Relaxed structures from a DFT study of a recoiling N atom in AlN (P63mc); wurtzite structure, bonded to 4 Al, 192-atom cell at 0 K, 38° from pointing at a bonded neighbour, on a line that passes 0.2 Å from the N atom 3.1 Å ahead

They can include metastable forms, forms that only their symmetry keeps from distorting, and reference structures, such as a clean host or a free molecule. Many lattices were held, and may come from another functional. Learned potentials proposed many of the starting structures, and made any amorphous part.

A supercell after a recoil (96 Al and 96 N atoms), relaxed in r2SCAN:
192
Lattice="4.6548 8.0624 -9.9511 -4.6548 -8.0624 -9.9511 -4.6548 13.4373 0" pbc="T T T"
N 0.036 1.843 -18.036
N -1.52 4.538 -18.015
N -3.1 7.233 -18.022
N -4.612 9.924 -18.02
N -3.061 12.607 -18.029
Al -1.52 0.944 -17.432
Al -3.072 3.632 -17.419
Al -0.01 3.597 -17.417
Al -1.594 6.331 -17.412
Al -3.069 9.022 -17.429
Al -4.615 11.712 -17.437
N -1.521 0.943 -15.534
N -3.064 3.637 -15.527
N 0.011 3.6 -15.532
N -4.634 6.328 -15.522
N -1.571 6.322 -15.52
N -6.172 9.023 -15.531
N -3.068 9.016 -15.531
N 0.029 8.998 -15.518
N -4.616 11.709 -15.535
N -1.511 11.702 -15.539
N -3.063 14.392 -15.544
Al -4.618 9.913 -14.953
Al -3.057 12.601 -14.955
Al -1.516 -0.844 -14.941
Al -3.073 1.847 -14.944
Al 0.032 1.82 -14.941
Al -4.608 4.539 -14.925
Al -1.526 4.535 -14.926
Al 1.547 4.465 -14.856
Al -6.179 7.231 -14.939
Al -3.099 7.229 -14.925
Al -0.052 7.227 -14.858
Al -1.516 9.915 -14.941
N 0.046 1.85 -13.057
N -3.075 1.855 -13.053
N -4.616 9.906 -13.057
N -3.054 12.607 -13.066
N -3.067 -3.521 -13.022
N -4.615 -0.84 -13.033
N -1.512 -0.836 -13.039
N -4.614 4.542 -13.028
N -1.515 4.535 -13.033
N 1.586 4.495 -12.988
N -6.172 7.234 -13.034
N -3.079 7.225 -13.03
N -0.004 7.237 -12.986
N -1.519 9.919 -13.044
N 1.582 9.909 -13.047
N 0.04 12.599 -13.043
N -1.512 15.283 -13.043
Al -3.064 -1.726 -12.457
Al -1.512 0.976 -12.485
Al 1.591 6.329 -12.502
Al -6.161 9.02 -12.461
Al -3.063 9.018 -12.452
Al -4.593 11.699 -12.491
Al -1.513 11.708 -12.451
Al 0.038 14.387 -12.45
Al -4.616 0.954 -12.446
Al -6.165 3.639 -12.44
Al -3.067 3.642 -12.443
Al 0.029 3.632 -12.426
Al -7.721 6.331 -12.449
Al -4.626 6.332 -12.44
Al -1.535 6.324 -12.423
Al 0.031 9.027 -12.436
Al -3.063 14.389 -12.448
Al -1.507 17.066 -12.426
N -6.167 -1.733 -10.551
N -1.5 1.007 -10.617
N 1.59 6.335 -10.579
N -3.059 9.016 -10.557
N 3.14 9.012 -10.583
N -4.577 11.691 -10.621
N -1.506 11.705 -10.557
N 1.593 11.703 -10.556
N -3.064 14.39 -10.552
N 0.037 14.389 -10.554
N 0.035 19.771 -10.582
N -4.621 -4.418 -10.549
N -3.047 -1.723 -10.523
N -4.609 0.946 -10.545
N -6.163 3.638 -10.544
N -3.068 3.648 -10.547
N 0.035 3.657 -10.545
N -7.716 6.339 -10.549
N -4.626 6.339 -10.541
N -1.526 6.328 -10.534
N -6.169 9.031 -10.539
N 0.037 9.024 -10.544
N -1.508 17.075 -10.537
Al -3.073 -3.521 -10.056
Al -1.45 -0.793 -10.085
Al -4.626 -6.227 -9.987
Al -6.18 -3.52 -9.966
Al -6.162 1.847 -9.956
Al -3.055 1.852 -9.97
Al 0.05 1.871 -9.96
Al -7.725 4.535 -9.983
Al -4.618 4.543 -9.958
Al 1.593 4.552 -9.974
Al -6.172 7.234 -9.955
Al -3.068 7.231 -9.954
Al 0.041 7.224 -9.977
Al 3.139 7.222 -9.99
Al -4.596 9.933 -9.976
Al -1.511 9.918 -9.958
Al 1.594 9.908 -9.973
Al 0.039 12.599 -9.961
Al -1.514 15.285 -9.953
Al 1.581 15.29 -9.966
Al 0.041 17.984 -9.972
Al -4.62 -0.838 -9.949
Al -1.516 4.54 -9.948
Al -3.058 12.597 -9.944
N -1.126 -0.527 -8.316
N -4.693 -0.862 -8.058
N -6.16 1.843 -8.06
N -3.074 1.859 -8.072
N 0.094 1.945 -8.073
N -1.517 4.548 -8.052
N -4.623 4.556 -8.062
N 1.607 4.571 -8.071
N -3.068 7.232 -8.059
N 0.04 7.226 -8.07
N 3.147 7.231 -8.082
N -6.18 7.273 -8.057
N -4.595 9.92 -8.091
N -1.504 9.912 -8.06
N 1.595 9.91 -8.069
N -2.993 12.594 -8.052
N 0.06 12.602 -8.064
N -1.513 15.295 -8.061
Al -4.607 0.941 -7.461
Al -1.462 1.069 -7.496
Al -6.167 3.641 -7.484
Al -3.073 3.652 -7.472
Al 0.062 3.691 -7.468
Al -7.717 6.334 -7.485
Al -4.619 6.345 -7.47
Al -1.514 6.337 -7.473
Al 1.597 6.344 -7.479
Al -3.053 9.021 -7.472
Al 0.041 9.011 -7.479
Al -1.483 11.702 -7.458
Al -3.066 14.391 -7.478
Al 0.018 14.391 -7.469
Al -1.513 17.088 -7.485
Al -6.123 9.066 -7.45
Al -4.577 11.711 -7.433
Al -3.402 -1.93 -7.278
N -1.764 -1.361 -7.266
N -1.511 0.974 -5.61
N -3.071 3.638 -5.576
N 0.043 3.65 -5.565
N -4.62 6.333 -5.576
N -1.514 6.327 -5.573
N 1.589 6.33 -5.575
N -6.183 9.034 -5.574
N -3.06 9.004 -5.575
N 0.037 9.01 -5.58
N -1.481 11.699 -5.561
N -3.062 14.393 -5.573
N -4.508 11.677 -5.517
N -3.275 -1.857 -5.401
Al -1.565 -0.919 -5.266
Al -3.063 1.834 -4.993
Al 0.034 1.839 -4.993
Al -4.618 4.536 -4.988
Al -1.517 4.533 -4.989
Al 1.59 4.54 -4.984
Al -6.17 7.223 -4.987
Al -3.063 7.222 -4.982
Al 0.036 7.223 -4.986
Al -4.595 9.917 -4.965
Al -1.511 9.911 -4.982
Al -3.028 12.605 -4.961
N -1.532 -0.854 -3.186
N 0.035 1.847 -3.091
N -1.517 4.536 -3.088
N -3.064 7.222 -3.084
N -4.618 9.895 -3.076
N -1.512 9.909 -3.082
N -3.048 12.609 -3.066
Al -1.523 0.914 -2.553
Al -4.64 11.715 -2.556
Al -3.067 3.633 -2.505
Al 0.027 3.632 -2.518
Al -1.516 6.327 -2.498
Al -3.064 9.015 -2.492
N -3.059 9.018 -0.596
